Relaxed structures from a DFT study of the aqueous cleavage of the Si-O bond of Si(OH)3-OSiH3 (a cluster model of SiO2) by H3PO4; 3 further explicit waters

They can include metastable forms and fragments. Learned potentials proposed many of the starting structures.

The reactants' complex (15 H, 11 O, 1 P and 2 Si atoms, singlet), relaxed in B3LYP-D4 in a continuum of water:
29
pbc="F F F"
O 1.263 1.002 1.531
Si 1.303 -0.466 0.822
O 1.807 -0.427 -0.731
O -0.221 -1.088 0.913
O 2.335 -1.396 1.649
Si 3.84 -2.037 1.84
O -3.074 2.889 1.337
P -2.177 1.796 0.597
O -2.975 1.391 -0.62
O -2.13 0.616 1.665
O -0.779 2.305 0.339
O 0.365 1.544 -1.975
O -1.218 -2.231 -1.345
O -1.763 0.137 -2.394
H 0.545 1.597 1.19
H 1.394 0.263 -1.303
H -0.568 -1.585 0.13
H 4.713 -1.056 2.528
H 3.715 -3.26 2.665
H 4.418 -2.375 0.518
H -2.655 3.294 2.116
H -0.884 0.645 -2.391
H -1.445 -0.078 1.443
H -0.023 1.995 -1.177
H 0.69 2.237 -2.57
H -1.996 -2.802 -1.229
H -0.582 -2.761 -1.853
H -1.568 -0.787 -2.046
H -2.329 0.639 -1.649

The products' complex (15 H, 11 O, 1 P and 2 Si atoms, singlet), relaxed in B3LYP-D4 in a continuum of water:
29
pbc="F F F"
O 1.243 0.604 1.377
Si 1.204 -0.856 0.675
O 2.58 -1.047 -0.169
O 0.926 -2.021 1.785
O 1.234 2.385 -0.611
Si 2.193 2.237 -1.959
O -0.058 -0.984 -0.379
P -1.638 -1.023 -0.478
O -2.018 -2.513 -0.734
O -2.183 -0.697 0.953
O -2.111 -0.123 -1.557
O -0.829 -4.072 0.948
O -1.416 2.456 -0.876
O -1.529 1.648 1.772
H 1.33 1.361 0.736
H 2.712 -1.834 -0.72
H 1.545 -2.169 2.516
H 3.575 2.051 -1.464
H 2.112 3.461 -2.794
H 1.781 1.069 -2.776
H 0.247 2.465 -0.75
H -1.597 -3.175 -0.075
H -1.981 0.246 1.311
H -1.413 -4.379 1.659
H -0.195 -3.456 1.377
H -1.863 3.163 -1.366
H -1.734 1.599 -1.252
H -0.583 1.484 1.945
H -1.535 2.12 0.906

An intermediate (15 H, 11 O, 1 P and 2 Si atoms, singlet), relaxed in B3LYP-D4 in a continuum of water:
29
pbc="F F F"
O 1.243 -1.242 1.041
Si 0.8 0.327 0.718
O -0.846 0.746 0.768
O 1.868 1.417 0.022
O 1.1 0.861 2.315
Si 1.472 0.175 3.75
O 0.255 0.833 -3.366
P -0.468 0.076 -2.225
O -1.038 -1.176 -2.922
O -1.652 0.963 -1.688
O 0.445 -0.256 -1.062
O -2.575 -1.48 0.867
O 1.932 2.486 -2.451
O -2.384 -2.735 -1.497
H 1.164 -1.851 0.293
H -1.09 1.254 1.558
H 2.321 1.957 0.688
H 1.491 1.245 4.779
H 2.81 -0.472 3.724
H 0.467 -0.845 4.152
H 0.93 1.559 -3.043
H -1.97 -0.706 0.86
H -1.575 1.049 -0.691
H -2.447 -2.314 -0.593
H -1.91 -3.571 -1.365
H 1.586 3.392 -2.412
H 1.953 2.165 -1.51
H -2.284 -2.017 1.619
H -1.598 -1.84 -2.326

An intermediate (15 H, 11 O, 1 P and 2 Si atoms, singlet), relaxed in B3LYP-D4 in a continuum of water:
29
pbc="F F F"
O -0.778 -0.814 -0.678
Si -0.48 0.832 -0.496
O -1.539 1.932 -1.124
O 0.7 1.274 0.576
O -1.661 0.82 1.004
Si -3.066 1.733 1.253
O 2.832 -0.239 -2.268
P 1.383 -0.061 -2.856
O 0.67 -1.482 -2.78
O 1.473 0.434 -4.247
O 0.585 0.86 -1.896
O 3.202 -0.969 0.192
O 0.903 -2.11 1.183
O -0.79 -0.689 2.838
H -1.595 -1.163 -0.291
H -1.341 2.248 -2.018
H 1.587 1.325 0.191
H -4.074 1.383 0.234
H -3.527 1.327 2.599
H -2.745 3.174 1.235
H -0.289 -0.192 3.505
H 0.026 -1.513 -2.023
H 2.407 -1.394 0.599
H 2.921 -0.523 -1.294
H 3.395 -0.2 0.751
H 0.91 -3.079 1.219
H 0.336 -1.875 0.418
H -0.127 -1.267 2.385
H -1.318 0.227 1.791

An intermediate (15 H, 11 O, 1 P and 2 Si atoms, singlet), relaxed in B3LYP-D4 in a continuum of water:
29
pbc="F F F"
O -1.326 -0.846 -1.242
Si -0.721 0.52 -0.528
O -0.92 2.055 -1.107
O 0.682 0.321 -1.922
O -1.95 0.686 0.658
Si -3.235 1.706 0.807
O 1.184 -0.813 2.719
P 1.553 -0.659 1.209
O 1.274 -2.085 0.599
O 2.943 -0.175 1.014
O 0.499 0.323 0.609
O 2.994 1.411 -1.241
O 1.594 -2.249 -2.033
O -1.375 -0.69 2.983
H -2.133 -1.175 -0.82
H -0.424 2.298 -1.901
H 0.955 -0.616 -2.084
H -4.025 1.763 -0.448
H -4.09 1.171 1.894
H -2.803 3.078 1.169
H 0.173 -0.814 2.891
H 1.453 -2.196 -0.381
H 2.949 2.349 -1
H 3.089 0.924 -0.387
H 1.539 0.81 -1.719
H 2.498 -2.363 -2.37
H 1.064 -2.939 -2.464
H -1.807 -1.558 2.953
H -1.635 -0.237 2.143
